Relaxed structures: P-4m2 CdZnTe2(100) [zincblende (110)] on F-43m SiC(110)

1 cell of CdZnTe2(100) on 2 of SiC(110), with [010] along [001]; the film is strained by −1.8% and −3.6% in the plane and +2.7% along its normal. The learned potential PET-MAD placed the film on the substrate, for up to three pairs of terminations. DFT then relaxed up to 6 Å on each side of the interface, with the rest of the substrate held and the rest of the film rigid, and the same atoms of each slab alone.

The strained slab of P-4m2 CdZnTe2(100) [zincblende (110)] alone (5 Cd, 10 Te and 5 Zn atoms), relaxed in r2SCAN+rVV10:
20
Lattice="0 4.3503 0 -6.1523 0 0 0 0 34.56" pbc="T T F"
Te -0.063 0.768 6.814
Zn -5.099 2.943 7.673
Cd -1.516 0.764 9.207
Te -3.264 2.939 9.489
Te -0.005 0.758 11.612
Zn -4.693 2.932 11.713
Cd -1.569 0.751 13.931
Te -3.294 2.927 13.93
Te -6.112 0.755 16.205
Zn -4.655 2.93 16.206
Cd -1.569 0.751 18.482
Te -3.294 2.927 18.481
Te -6.112 0.755 20.756
Zn -4.655 2.93 20.757
Cd -1.569 0.751 23.033
Te -3.294 2.927 23.032
Te -6.079 0.761 25.272
Zn -4.595 2.936 25.365
Cd -2.035 0.763 27.015
Te -3.518 2.937 27.746

The interface (24 C, 5 Cd, 24 Si, 10 Te and 5 Zn atoms), relaxed in r2SCAN+rVV10:
68
Lattice="0 4.3503 0 -6.1523 0 0 0 0 53.76" pbc="T T F"
C -3.079 1.129 6.952
C -0.002 1.129 6.952
Si -4.618 1.952 7.19
Si -1.542 1.952 7.19
Si -3.077 0.003 8.421
Si -0.001 0.003 8.421
C -4.616 3.291 8.459
C -1.54 3.291 8.459
C -3.078 1.085 10.003
C -0.002 1.085 10.003
Si -4.616 2.173 10.03
Si -1.539 2.173 10.03
Si -3.077 0.003 11.544
Si -0.001 0.003 11.544
C -4.616 3.267 11.548
C -1.54 3.267 11.548
C -3.076 1.088 13.083
C 0 1.088 13.083
Si -4.614 2.175 13.083
Si -1.538 2.175 13.083
Si -3.076 0 14.621
Si 0 0 14.621
C -4.614 3.263 14.621
C -1.538 3.263 14.621
C -3.076 1.088 16.159
C 0 1.088 16.159
Si -4.614 2.175 16.159
Si -1.538 2.175 16.159
Si -3.076 0 17.697
Si 0 0 17.697
C -4.614 3.263 17.697
C -1.538 3.263 17.697
C -6.152 1.094 19.231
C -3.075 1.088 19.244
Si -4.608 2.179 19.238
Si -1.542 2.179 19.239
Si -6.148 4.341 20.747
Si -3.078 0.002 20.791
C -4.608 3.257 20.771
C -1.541 3.261 20.779
C -6.15 1.121 22.294
Si -1.545 2.171 22.338
C -3.075 1.101 22.36
Si -4.606 2.185 22.353
Si -6.117 4.156 23.562
C -4.628 3.27 23.833
C -1.521 3.316 23.816
Si -3.116 4.256 23.83
Cd -1.206 2.723 25.964
Te -2.967 0.65 26.326
Te -5.91 2.838 28.322
Zn -4.506 0.665 28.46
Cd -1.371 2.844 30.592
Te -3.091 0.668 30.669
Zn -4.488 0.67 32.903
Te -5.945 2.845 32.903
Te -3.127 0.666 35.178
Cd -1.402 2.841 35.179
Zn -4.488 0.67 37.455
Te -5.945 2.845 37.454
Te -3.127 0.666 39.73
Cd -1.402 2.841 39.73
Zn -4.488 0.67 42.006
Te -5.945 2.845 42.005
Te -3.044 0.677 44.195
Cd -1.281 2.853 44.414
Zn -4.889 0.681 45.998
Te -6.018 2.857 46.836

The strained slab of P-4m2 CdZnTe2(100) [zincblende (110)] alone (5 Cd, 10 Te and 5 Zn atoms), relaxed in r2SCAN+rVV10:
20
Lattice="0 4.3503 0 -6.1523 0 0 0 0 34.56" pbc="T T F"
Te -3.334 0.684 6.798
Cd -1.868 2.859 7.55
Zn -4.443 0.682 9.168
Te -5.928 2.858 9.304
Te -3.134 0.677 11.511
Cd -1.405 2.852 11.573
Zn -4.461 0.672 13.812
Te -5.918 2.848 13.811
Te -3.101 0.669 16.087
Cd -1.376 2.843 16.088
Zn -4.461 0.672 18.363
Te -5.918 2.848 18.363
Te -3.101 0.669 20.639
Cd -1.376 2.843 20.639
Zn -4.461 0.672 22.915
Te -5.918 2.848 22.914
Te -3.017 0.68 25.104
Cd -1.254 2.855 25.323
Zn -4.863 0.684 26.907
Te -5.992 2.86 27.745
